Relaxed structures from a DFT study of NO adsorbed on TiN(111), with a full layer of NH in the places of the next N

They can include metastable forms and reference structures, such as a clean host or a free molecule. Learned potentials proposed many of the starting structures, and made any amorphous part.

A slab (H12N49O13Ti48, net moment 1 μB), relaxed in r2SCAN+rVV10 with the first 48 atoms held:
122
Lattice="10.3475 0 0 -5.1737 8.9612 0 0 0 27" pbc="T T F"
O 1.725 0 5
O 6.898 0 5
O -0.862 1.494 5
O 4.311 1.494 5
O 1.725 2.987 5
O 6.898 2.987 5
O -0.862 4.481 5
O 4.311 4.481 5
O -3.449 5.974 5
O 1.725 5.974 5
O -0.862 7.468 5
O 4.311 7.468 5
Ti 3.449 0 5.95
Ti 8.623 0 5.95
Ti 0.862 1.494 5.95
Ti 6.036 1.494 5.95
Ti -1.725 2.987 5.95
Ti 3.449 2.987 5.95
Ti 0.862 4.481 5.95
Ti 6.036 4.481 5.95
Ti -1.725 5.974 5.95
Ti 3.449 5.974 5.95
Ti -4.311 7.468 5.95
Ti 0.862 7.468 5.95
N 0 0 7.17
N 5.174 0 7.17
N 2.587 1.494 7.17
N 7.761 1.494 7.17
N 0 2.987 7.17
N 5.174 2.987 7.17
N -2.587 4.481 7.17
N 2.587 4.481 7.17
N 0 5.974 7.17
N 5.174 5.974 7.17
N -2.587 7.468 7.17
N 2.587 7.468 7.17
Ti 1.725 0 8.389
Ti 6.898 0 8.389
Ti -0.862 1.494 8.389
Ti 4.311 1.494 8.389
Ti 1.725 2.987 8.389
Ti 6.898 2.987 8.389
Ti -0.862 4.481 8.389
Ti 4.311 4.481 8.389
Ti -3.449 5.974 8.389
Ti 1.725 5.974 8.389
Ti -0.862 7.468 8.389
Ti 4.311 7.468 8.389
N 3.45 0.001 9.608
N 8.623 0.008 9.613
N 0.856 1.499 9.611
N 6.043 1.498 9.612
N -1.724 2.989 9.614
N 3.438 2.988 9.598
N 0.854 4.478 9.612
N 6.045 4.478 9.611
N -1.724 5.966 9.612
N 3.449 5.976 9.608
N -4.305 7.458 9.598
N 0.869 7.48 9.599
Ti 5.186 0.009 10.825
Ti 2.576 1.503 10.822
Ti 5.135 2.989 10.797
Ti 2.577 4.475 10.825
Ti 0.022 6.014 10.805
Ti 5.186 5.97 10.822
Ti -2.587 7.457 10.826
Ti 2.588 7.482 10.826
Ti -5.153 8.928 10.798
Ti 7.786 1.538 10.885
Ti -0.042 2.992 10.882
Ti -2.562 4.447 10.882
N 1.723 0.002 12.039
N 6.903 0.009 12.048
N -0.84 1.463 12.029
N 4.318 1.5 12.038
N 1.721 2.988 12.042
N 6.859 2.991 12.028
N -0.847 4.508 12.039
N 4.314 4.48 12.038
N -3.446 5.971 12.043
N 1.72 5.975 12.041
N -0.859 7.463 12.041
N 4.314 7.477 12.039
Ti 0.829 1.503 13.244
Ti 6.065 4.455 13.249
Ti 3.454 0.003 13.272
Ti 8.638 0.064 13.268
Ti 6.084 1.538 13.268
Ti 3.445 2.991 13.296
Ti 0.825 4.476 13.253
Ti -1.711 5.932 13.26
Ti 3.451 5.981 13.272
Ti -4.306 7.466 13.298
Ti 0.868 7.479 13.305
N 5.169 0 14.33
N 2.603 1.487 14.327
N 5.166 2.99 14.338
N 2.599 4.49 14.328
N 0.003 5.978 14.345
N 5.16 5.984 14.328
N -2.584 7.481 14.329
N 2.589 7.465 14.33
N -5.168 8.958 14.339
N 7.699 1.395 14.489
N 0.188 2.976 14.514
N 7.659 4.628 14.512
Ti -1.668 3.052 15.121
H 5.128 0.041 15.343
H 7.421 0.917 15.345
H 2.582 1.422 15.339
H 0.778 2.963 15.345
H 2.577 4.539 15.342
H 7.358 5.133 15.344
H 5.117 5.934 15.34
H -2.532 7.485 15.342
H 2.645 7.451 15.343
H -0.018 0.032 15.354
H 5.198 2.986 15.353
H -0.021 5.935 15.359
N 8.472 2.536 16.946
O -1.356 3.767 16.88

A slab (H12N49O13Ti48, net moment 1.4 μB), relaxed in r2SCAN+rVV10 with the first 48 atoms held:
122
Lattice="10.3475 0 0 -5.1737 8.9612 0 0 0 27" pbc="T T F"
O 1.725 0 5
O 6.898 0 5
O -0.862 1.494 5
O 4.311 1.494 5
O 1.725 2.987 5
O 6.898 2.987 5
O -0.862 4.481 5
O 4.311 4.481 5
O -3.449 5.974 5
O 1.725 5.974 5
O -0.862 7.468 5
O 4.311 7.468 5
Ti 3.449 0 5.95
Ti 8.623 0 5.95
Ti 0.862 1.494 5.95
Ti 6.036 1.494 5.95
Ti -1.725 2.987 5.95
Ti 3.449 2.987 5.95
Ti 0.862 4.481 5.95
Ti 6.036 4.481 5.95
Ti -1.725 5.974 5.95
Ti 3.449 5.974 5.95
Ti -4.311 7.468 5.95
Ti 0.862 7.468 5.95
N 0 0 7.17
N 5.174 0 7.17
N 2.587 1.494 7.17
N 7.761 1.494 7.17
N 0 2.987 7.17
N 5.174 2.987 7.17
N -2.587 4.481 7.17
N 2.587 4.481 7.17
N 0 5.974 7.17
N 5.174 5.974 7.17
N -2.587 7.468 7.17
N 2.587 7.468 7.17
Ti 1.725 0 8.389
Ti 6.898 0 8.389
Ti -0.862 1.494 8.389
Ti 4.311 1.494 8.389
Ti 1.725 2.987 8.389
Ti 6.898 2.987 8.389
Ti -0.862 4.481 8.389
Ti 4.311 4.481 8.389
Ti -3.449 5.974 8.389
Ti 1.725 5.974 8.389
Ti -0.862 7.468 8.389
Ti 4.311 7.468 8.389
N 3.449 0 9.609
N 8.623 0 9.611
N 0.862 1.494 9.61
N 6.036 1.494 9.609
N -1.724 2.988 9.611
N 3.45 2.988 9.609
N 0.863 4.481 9.611
N 6.037 4.482 9.61
N -1.724 5.974 9.61
N 3.449 5.975 9.611
N -4.312 7.468 9.61
N 0.863 7.467 9.61
Ti -0.001 0.002 10.835
Ti 5.176 0.001 10.828
Ti 2.586 1.496 10.828
Ti 7.759 1.495 10.833
Ti 0 2.987 10.836
Ti 5.176 2.991 10.829
Ti -2.585 4.482 10.834
Ti 2.589 4.48 10.833
Ti 0.001 5.974 10.835
Ti 5.174 5.977 10.834
Ti -2.586 7.469 10.829
Ti 2.586 7.468 10.836
N 1.724 0.002 12.047
N 4.312 1.495 12.042
N -0.861 7.468 12.047
N 6.899 0 12.051
N -0.861 1.494 12.053
N 1.724 2.988 12.051
N 6.898 2.988 12.051
N -0.862 4.481 12.052
N 4.312 4.481 12.051
N -3.45 5.973 12.05
N 1.724 5.976 12.053
N 4.312 7.468 12.052
Ti 3.45 0.001 13.275
Ti 8.631 0.006 13.29
Ti 0.874 1.498 13.297
Ti 6.037 1.493 13.283
Ti -1.72 2.991 13.29
Ti 3.448 2.988 13.284
Ti 0.863 4.49 13.29
Ti 6.034 4.478 13.291
Ti -1.727 5.979 13.288
Ti 3.45 5.98 13.29
Ti -4.306 7.468 13.288
Ti 0.861 7.48 13.297
N 5.173 0.004 14.347
N 2.591 1.494 14.347
N -2.587 7.468 14.345
N 0.004 -0.001 14.355
N 7.762 1.494 14.352
N 0.001 2.99 14.355
N 5.171 2.982 14.354
N 2.587 4.482 14.352
N 7.76 4.48 14.354
N -0.003 5.977 14.355
N 5.174 5.973 14.354
N 2.589 7.47 14.355
H 5.097 0.057 15.363
H 2.674 1.453 15.363
H 7.733 1.482 15.366
H 5.141 2.93 15.367
H 0.01 2.974 15.369
H 2.59 4.451 15.366
H 7.753 4.485 15.368
H -0.026 5.994 15.369
H 5.181 5.97 15.368
H -2.568 7.5 15.362
H 2.571 7.47 15.369
H -5.144 8.948 15.369
N 3.723 0.484 17.067
O -2.016 8.428 17.288

A slab (H12N49O13Ti48, net moment 1.4 μB), relaxed in r2SCAN+rVV10 with the first 48 atoms held:
122
Lattice="10.3475 0 0 -5.1737 8.9612 0 0 0 27" pbc="T T F"
O 1.725 0 5
O 6.898 0 5
O -0.862 1.494 5
O 4.311 1.494 5
O 1.725 2.987 5
O 6.898 2.987 5
O -0.862 4.481 5
O 4.311 4.481 5
O -3.449 5.974 5
O 1.725 5.974 5
O -0.862 7.468 5
O 4.311 7.468 5
Ti 3.449 0 5.95
Ti 8.623 0 5.95
Ti 0.862 1.494 5.95
Ti 6.036 1.494 5.95
Ti -1.725 2.987 5.95
Ti 3.449 2.987 5.95
Ti 0.862 4.481 5.95
Ti 6.036 4.481 5.95
Ti -1.725 5.974 5.95
Ti 3.449 5.974 5.95
Ti -4.311 7.468 5.95
Ti 0.862 7.468 5.95
N 0 0 7.17
N 5.174 0 7.17
N 2.587 1.494 7.17
N 7.761 1.494 7.17
N 0 2.987 7.17
N 5.174 2.987 7.17
N -2.587 4.481 7.17
N 2.587 4.481 7.17
N 0 5.974 7.17
N 5.174 5.974 7.17
N -2.587 7.468 7.17
N 2.587 7.468 7.17
Ti 1.725 0 8.389
Ti 6.898 0 8.389
Ti -0.862 1.494 8.389
Ti 4.311 1.494 8.389
Ti 1.725 2.987 8.389
Ti 6.898 2.987 8.389
Ti -0.862 4.481 8.389
Ti 4.311 4.481 8.389
Ti -3.449 5.974 8.389
Ti 1.725 5.974 8.389
Ti -0.862 7.468 8.389
Ti 4.311 7.468 8.389
N 3.449 0.001 9.609
N 8.623 0.001 9.61
N 0.863 1.494 9.611
N 6.037 1.495 9.61
N -1.724 2.987 9.611
N 3.45 2.988 9.611
N 0.863 4.48 9.611
N 6.036 4.481 9.611
N -1.724 5.974 9.609
N 3.449 5.974 9.611
N -4.312 7.468 9.61
N 0.862 7.468 9.609
Ti 5.174 0.003 10.829
Ti 10.345 0.001 10.833
Ti 2.588 1.495 10.832
Ti 7.762 1.495 10.835
Ti 0.003 2.986 10.835
Ti 5.176 2.99 10.834
Ti -2.586 4.482 10.833
Ti 2.588 4.481 10.837
Ti 0.001 5.974 10.831
Ti 5.173 5.976 10.833
Ti -2.587 7.469 10.828
Ti 2.587 7.469 10.832
N 1.725 0.001 12.047
N 6.9 0.001 12.049
N -3.449 5.974 12.048
N -0.862 7.468 12.044
N -0.862 1.494 12.053
N 4.311 1.494 12.05
N 1.724 2.988 12.054
N 6.899 2.987 12.052
N -0.862 4.482 12.052
N 4.311 4.481 12.053
N 1.725 5.974 12.051
N 4.312 7.468 12.051
Ti 3.453 0 13.286
Ti 8.63 0.004 13.291
Ti 0.865 1.5 13.29
Ti 6.037 1.493 13.288
Ti -1.725 2.992 13.289
Ti 3.448 2.99 13.292
Ti 0.861 4.491 13.296
Ti 6.036 4.482 13.289
Ti -1.725 5.982 13.288
Ti 3.453 5.98 13.29
Ti -4.302 7.471 13.286
Ti 0.866 7.472 13.278
N -2.587 7.467 14.341
N 0.002 8.96 14.347
N 0.003 0.001 14.354
N 2.587 1.492 14.354
N 7.76 1.493 14.354
N -0.001 2.989 14.354
N 5.173 2.986 14.354
N -2.588 4.483 14.353
N 2.587 4.483 14.355
N 0 5.979 14.351
N 5.176 5.975 14.353
N 2.587 7.469 14.352
H 2.598 1.431 15.368
H 7.748 1.479 15.369
H -0.004 2.984 15.369
H 5.168 2.966 15.368
H -2.583 4.508 15.368
H 2.577 4.478 15.37
H -0.034 6.048 15.364
H 5.191 5.982 15.367
H -2.571 7.472 15.366
H 2.552 7.462 15.367
H -5.149 8.939 15.368
H -0.008 8.905 15.361
O -0.653 7.595 17.185
N -1.812 7.84 17.216

A slab (H12N49O13Ti48, net moment 1.4 μB), relaxed in r2SCAN+rVV10 with the first 48 atoms held:
122
Lattice="10.3475 0 0 -5.1737 8.9612 0 0 0 27" pbc="T T F"
O 1.725 0 5
O 6.898 0 5
O -0.862 1.494 5
O 4.311 1.494 5
O 1.725 2.987 5
O 6.898 2.987 5
O -0.862 4.481 5
O 4.311 4.481 5
O -3.449 5.974 5
O 1.725 5.974 5
O -0.862 7.468 5
O 4.311 7.468 5
Ti 3.449 0 5.95
Ti 8.623 0 5.95
Ti 0.862 1.494 5.95
Ti 6.036 1.494 5.95
Ti -1.725 2.987 5.95
Ti 3.449 2.987 5.95
Ti 0.862 4.481 5.95
Ti 6.036 4.481 5.95
Ti -1.725 5.974 5.95
Ti 3.449 5.974 5.95
Ti -4.311 7.468 5.95
Ti 0.862 7.468 5.95
N 0 0 7.17
N 5.174 0 7.17
N 2.587 1.494 7.17
N 7.761 1.494 7.17
N 0 2.987 7.17
N 5.174 2.987 7.17
N -2.587 4.481 7.17
N 2.587 4.481 7.17
N 0 5.974 7.17
N 5.174 5.974 7.17
N -2.587 7.468 7.17
N 2.587 7.468 7.17
Ti 1.725 0 8.389
Ti 6.898 0 8.389
Ti -0.862 1.494 8.389
Ti 4.311 1.494 8.389
Ti 1.725 2.987 8.389
Ti 6.898 2.987 8.389
Ti -0.862 4.481 8.389
Ti 4.311 4.481 8.389
Ti -3.449 5.974 8.389
Ti 1.725 5.974 8.389
Ti -0.862 7.468 8.389
Ti 4.311 7.468 8.389
N 3.45 0 9.609
N 8.622 0 9.61
N 0.862 1.494 9.609
N 6.036 1.495 9.61
N -1.725 2.988 9.611
N 3.45 2.988 9.61
N 0.863 4.481 9.611
N 6.036 4.481 9.611
N -1.724 5.974 9.61
N 3.449 5.974 9.611
N -4.312 7.468 9.609
N 0.863 7.467 9.61
Ti 5.174 0.001 10.83
Ti 10.345 0.001 10.83
Ti 2.587 1.496 10.828
Ti 7.76 1.495 10.834
Ti 0.001 2.986 10.833
Ti 5.175 2.99 10.834
Ti -2.585 4.483 10.836
Ti 2.589 4.481 10.835
Ti 0.001 5.974 10.835
Ti 5.175 5.978 10.833
Ti -2.587 7.467 10.828
Ti 2.587 7.468 10.834
N 1.724 0.001 12.042
N 4.311 1.496 12.047
N -0.862 7.467 12.047
N 6.9 0.001 12.05
N -0.862 1.494 12.051
N 1.725 2.989 12.051
N 6.899 2.987 12.052
N -0.863 4.483 12.053
N 4.311 4.48 12.053
N -3.449 5.974 12.051
N 1.725 5.975 12.052
N 4.312 7.468 12.051
Ti 3.455 0.004 13.275
Ti 8.634 0.004 13.292
Ti 0.869 1.499 13.284
Ti 6.04 1.493 13.288
Ti -1.722 2.993 13.29
Ti 3.446 2.984 13.297
Ti 0.861 4.489 13.29
Ti 6.035 4.481 13.29
Ti -1.727 5.986 13.297
Ti 3.451 5.977 13.29
Ti -4.305 7.471 13.283
Ti 0.866 7.477 13.288
N 5.176 0.001 14.345
N 2.586 1.491 14.347
N -2.588 7.472 14.347
N 0.007 0.001 14.354
N 7.763 1.494 14.354
N 0 2.989 14.352
N 5.174 2.984 14.354
N -2.588 4.481 14.355
N 2.586 4.482 14.355
N 0.001 5.979 14.355
N 5.174 5.975 14.352
N 2.589 7.469 14.354
H 2.564 1.393 15.363
H 7.747 1.478 15.368
H 5.157 2.949 15.369
H 0.012 2.962 15.366
H 2.581 4.458 15.369
H 7.754 4.487 15.369
H -0.017 5.998 15.369
H 5.185 5.983 15.367
H 2.574 7.468 15.369
H -2.61 7.555 15.364
H -5.119 8.954 15.368
H -0.053 8.955 15.361
N 2.867 0.009 17.069
O -1.143 8.958 17.283

A slab (H12N49O13Ti48, net moment 0.8 μB), relaxed in rev-vdW-DF2 with the first 48 atoms held:
122
Lattice="10.362 0 0 -5.181 8.9737 0 0 0 27.0378" pbc="T T F"
O 1.727 0 5.007
O 6.908 0 5.007
O -0.863 1.496 5.007
O 4.317 1.496 5.007
O 1.727 2.991 5.007
O 6.908 2.991 5.007
O -0.863 4.487 5.007
O 4.317 4.487 5.007
O -3.454 5.982 5.007
O 1.727 5.982 5.007
O -0.863 7.479 5.007
O 4.317 7.479 5.007
Ti 3.454 0 5.958
Ti 8.635 0 5.958
Ti 0.863 1.496 5.958
Ti 6.045 1.496 5.958
Ti -1.727 2.991 5.958
Ti 3.454 2.991 5.958
Ti 0.863 4.487 5.958
Ti 6.045 4.487 5.958
Ti -1.727 5.982 5.958
Ti 3.454 5.982 5.958
Ti -4.317 7.479 5.958
Ti 0.863 7.479 5.958
N 0 0 7.18
N 5.181 0 7.18
N 2.591 1.496 7.18
N 7.772 1.496 7.18
N 0 2.991 7.18
N 5.181 2.991 7.18
N -2.591 4.487 7.18
N 2.591 4.487 7.18
N 0 5.982 7.18
N 5.181 5.982 7.18
N -2.591 7.479 7.18
N 2.591 7.479 7.18
Ti 1.727 0 8.401
Ti 6.908 0 8.401
Ti -0.863 1.496 8.401
Ti 4.317 1.496 8.401
Ti 1.727 2.991 8.401
Ti 6.908 2.991 8.401
Ti -0.863 4.487 8.401
Ti 4.317 4.487 8.401
Ti -3.454 5.982 8.401
Ti 1.727 5.982 8.401
Ti -0.863 7.479 8.401
Ti 4.317 7.479 8.401
N 3.455 0.002 9.621
N 8.636 0.008 9.625
N 0.857 1.502 9.625
N 6.051 1.501 9.625
N -1.726 2.992 9.627
N 3.442 2.992 9.611
N 0.856 4.484 9.624
N 6.053 4.485 9.625
N -1.727 5.975 9.625
N 3.455 5.984 9.621
N -4.311 7.469 9.612
N 0.871 7.491 9.61
Ti 5.193 0.009 10.838
Ti 2.582 1.505 10.843
Ti 5.143 2.995 10.815
Ti 2.58 4.483 10.836
Ti 0.02 6.022 10.817
Ti 5.191 5.98 10.841
Ti -2.59 7.47 10.84
Ti 2.59 7.492 10.843
Ti -5.16 8.943 10.819
Ti 7.795 1.536 10.897
Ti -0.039 2.994 10.894
Ti -2.567 4.454 10.895
N 6.876 2.994 12.05
N 1.722 0.003 12.057
N 6.911 0.008 12.059
N -0.849 1.475 12.054
N 4.323 1.501 12.054
N 1.722 2.994 12.058
N -0.847 4.514 12.052
N 4.324 4.485 12.056
N -3.448 5.976 12.062
N 1.724 5.983 12.055
N -0.862 7.472 12.056
N 4.321 7.487 12.056
Ti 3.453 0.002 13.283
Ti 8.654 0.043 13.269
Ti 0.825 1.506 13.264
Ti 6.067 1.532 13.265
Ti 3.445 2.998 13.307
Ti 0.83 4.491 13.261
Ti 6.091 4.453 13.281
Ti -1.711 5.93 13.281
Ti 3.462 5.987 13.283
Ti -4.309 7.475 13.313
Ti 0.87 7.493 13.312
N 2.6 1.492 14.354
N 5.172 2.991 14.364
N 2.603 4.497 14.355
N 0.008 5.993 14.366
N 5.175 5.988 14.356
N -2.587 7.488 14.357
N 2.592 7.473 14.355
N -5.176 8.97 14.367
N -0.009 8.971 14.355
N 7.683 1.362 14.532
N 0.174 3.002 14.537
N -2.66 4.607 14.53
Ti -1.681 2.938 15.152
H 5.122 0.034 15.377
H 10.345 0.027 15.391
H 7.389 0.841 15.369
H 2.579 1.427 15.376
H 0.773 2.99 15.373
H 5.189 2.986 15.388
H 2.585 4.55 15.378
H -2.961 5.128 15.361
H 5.133 5.939 15.378
H -0.008 5.965 15.389
H -2.534 7.495 15.379
H 2.65 7.45 15.377
N 8.938 2.419 16.994
O -1.998 3.608 16.966

A slab (H12N49O13Ti48, net moment 0.9 μB), relaxed in vdW-DF2 with the first 48 atoms held:
122
Lattice="10.6041 0 0 -5.3021 9.1834 0 0 0 27.6696" pbc="T T F"
O 1.768 0 5.124
O 7.069 0 5.124
O -0.883 1.531 5.124
O 4.418 1.531 5.124
O 1.768 3.061 5.124
O 7.069 3.061 5.124
O -0.883 4.592 5.124
O 4.418 4.592 5.124
O -3.535 6.122 5.124
O 1.768 6.122 5.124
O -0.883 7.653 5.124
O 4.418 7.653 5.124
Ti 3.534 0 6.098
Ti 8.837 0 6.098
Ti 0.883 1.531 6.098
Ti 6.186 1.531 6.098
Ti -1.768 3.061 6.098
Ti 3.534 3.061 6.098
Ti 0.883 4.592 6.098
Ti 6.186 4.592 6.098
Ti -1.768 6.122 6.098
Ti 3.534 6.122 6.098
Ti -4.418 7.653 6.098
Ti 0.883 7.653 6.098
N 0 0 7.348
N 5.302 0 7.348
N 2.651 1.531 7.348
N 7.953 1.531 7.348
N 0 3.061 7.348
N 5.302 3.061 7.348
N -2.651 4.592 7.348
N 2.651 4.592 7.348
N 0 6.122 7.348
N 5.302 6.122 7.348
N -2.651 7.653 7.348
N 2.651 7.653 7.348
Ti 1.768 0 8.597
Ti 7.069 0 8.597
Ti -0.883 1.531 8.597
Ti 4.418 1.531 8.597
Ti 1.768 3.061 8.597
Ti 7.069 3.061 8.597
Ti -0.883 4.592 8.597
Ti 4.418 4.592 8.597
Ti -3.535 6.122 8.597
Ti 1.768 6.122 8.597
Ti -0.883 7.653 8.597
Ti 4.418 7.653 8.597
N 3.535 0.001 9.846
N 8.839 0.007 9.848
N 0.877 1.535 9.848
N 6.192 1.537 9.848
N 3.521 3.062 9.834
N 0.875 4.589 9.848
N 6.193 4.589 9.848
N -1.767 6.115 9.849
N 3.535 6.124 9.846
N -4.411 7.641 9.835
N 0.891 7.667 9.833
N -1.767 3.062 9.851
Ti 5.32 0.013 11.088
Ti 2.637 1.543 11.095
Ti 5.25 3.066 11.063
Ti 2.632 4.584 11.087
Ti 5.316 6.115 11.093
Ti 0.026 6.174 11.064
Ti -2.648 7.638 11.092
Ti 2.65 7.671 11.095
Ti -5.275 9.139 11.066
Ti 7.985 1.583 11.166
Ti -0.054 3.063 11.163
Ti -2.621 4.546 11.165
N 1.763 0 12.334
N 7.073 0.008 12.339
N -0.86 1.493 12.325
N 4.421 1.536 12.331
N 1.761 3.063 12.338
N 7.019 3.063 12.32
N -0.858 4.636 12.322
N 4.42 4.588 12.331
N -3.529 6.114 12.343
N 1.764 6.123 12.331
N -0.879 7.649 12.331
N 4.423 7.658 12.334
Ti 3.533 0.001 13.6
Ti 8.855 0.055 13.578
Ti 0.834 1.546 13.574
Ti 6.221 1.572 13.574
Ti 3.527 3.068 13.636
Ti 6.25 4.549 13.596
Ti 0.839 4.587 13.57
Ti -1.753 6.051 13.595
Ti 3.544 6.125 13.6
Ti -4.41 7.649 13.641
Ti 0.889 7.666 13.64
N 2.662 1.527 14.665
N 5.294 3.061 14.677
N 2.665 4.6 14.666
N 0.007 6.132 14.678
N 5.296 6.127 14.667
N 2.651 7.645 14.665
N -2.648 7.662 14.667
N -5.297 9.178 14.68
N -0.01 9.178 14.666
N -2.712 4.697 14.85
N 7.872 1.412 14.862
N 0.155 3.072 14.866
Ti -1.716 2.995 15.555
H -0.01 0.018 15.7
H 5.251 0.039 15.684
H 7.579 0.892 15.694
H 2.636 1.469 15.683
H 0.755 3.062 15.696
H 5.311 3.057 15.697
H 2.639 4.653 15.684
H -3.004 5.204 15.689
H -0.005 6.108 15.698
H 5.261 6.075 15.685
H 2.71 7.632 15.684
H -2.592 7.664 15.686
N 9.14 2.507 17.42
O -2.066 3.713 17.372

A slab (H12N49O13Ti48, net moment 0.9 μB), relaxed in RPBE with the first 48 atoms held:
122
Lattice="10.4686 0 0 -5.2343 9.066 0 0 0 27.3159" pbc="T T F"
O 1.745 0 5.059
O 6.979 0 5.059
O -0.872 1.512 5.059
O 4.361 1.512 5.059
O 1.745 3.022 5.059
O 6.979 3.022 5.059
O -0.872 4.533 5.059
O 4.361 4.533 5.059
O -3.489 6.044 5.059
O 1.745 6.044 5.059
O -0.872 7.555 5.059
O 4.361 7.555 5.059
Ti 3.489 0 6.02
Ti 8.724 0 6.02
Ti 0.872 1.512 6.02
Ti 6.107 1.512 6.02
Ti -1.745 3.022 6.02
Ti 3.489 3.022 6.02
Ti 0.872 4.533 6.02
Ti 6.107 4.533 6.02
Ti -1.745 6.044 6.02
Ti 3.489 6.044 6.02
Ti -4.361 7.555 6.02
Ti 0.872 7.555 6.02
N 0 0 7.254
N 5.234 0 7.254
N 2.617 1.512 7.254
N 7.852 1.512 7.254
N 0 3.022 7.254
N 5.234 3.022 7.254
N -2.617 4.533 7.254
N 2.617 4.533 7.254
N 0 6.044 7.254
N 5.234 6.044 7.254
N -2.617 7.555 7.254
N 2.617 7.555 7.254
Ti 1.745 0 8.487
Ti 6.979 0 8.487
Ti -0.872 1.512 8.487
Ti 4.361 1.512 8.487
Ti 1.745 3.022 8.487
Ti 6.979 3.022 8.487
Ti -0.872 4.533 8.487
Ti 4.361 4.533 8.487
Ti -3.489 6.044 8.487
Ti 1.745 6.044 8.487
Ti -0.872 7.555 8.487
Ti 4.361 7.555 8.487
N 3.49 0.002 9.72
N 8.726 0.007 9.724
N 0.867 1.516 9.724
N 6.113 1.517 9.723
N -1.744 3.023 9.728
N 3.477 3.023 9.71
N 0.865 4.53 9.723
N 6.114 4.531 9.724
N -1.744 6.037 9.724
N 3.49 6.046 9.72
N -4.355 7.545 9.711
N 0.88 7.569 9.709
Ti 5.249 0.011 10.95
Ti 5.193 3.026 10.926
Ti 2.604 4.528 10.949
Ti 0.022 6.087 10.927
Ti -5.212 9.031 10.929
Ti 2.607 1.522 10.956
Ti 7.878 1.554 11.014
Ti -0.042 3.025 11.011
Ti -2.592 4.497 11.012
Ti 5.246 6.04 10.954
Ti -2.615 7.544 10.952
Ti 2.617 7.57 10.955
N 1.74 0.003 12.18
N 6.984 0.01 12.184
N -0.854 1.485 12.175
N 4.368 1.516 12.178
N 1.737 3.025 12.184
N 6.942 3.024 12.171
N 4.368 4.53 12.179
N -0.853 4.566 12.173
N -3.482 6.035 12.188
N 1.741 6.044 12.178
N -0.87 7.549 12.178
N 4.365 7.563 12.179
Ti 3.488 0.002 13.422
Ti 8.743 0.046 13.407
Ti 0.83 1.524 13.404
Ti 6.133 1.549 13.404
Ti 3.481 3.03 13.448
Ti 0.836 4.534 13.4
Ti 6.16 4.496 13.421
Ti -1.729 5.987 13.42
Ti 3.499 6.048 13.422
Ti -4.353 7.551 13.453
Ti 0.879 7.57 13.452
N 2.629 1.508 14.494
N 5.226 3.022 14.504
N 2.632 4.543 14.495
N 0.009 6.055 14.505
N 5.228 6.05 14.496
N 2.618 7.547 14.494
N -2.615 7.567 14.496
N -5.229 9.061 14.507
N -0.01 9.061 14.495
N 7.768 1.386 14.687
N 0.161 3.034 14.692
N -2.679 4.644 14.678
Ti -1.7 2.962 15.366
H 5.176 0.029 15.514
H 10.456 0.018 15.527
H 7.467 0.854 15.511
H 2.61 1.446 15.513
H 0.773 3.025 15.515
H 5.241 3.018 15.525
H 2.617 4.594 15.515
H -2.986 5.172 15.5
H -0.004 6.032 15.525
H 5.188 6.004 15.515
H 2.673 7.524 15.514
H -2.564 7.573 15.516
N 9.022 2.478 17.221
O -2.066 3.653 17.181
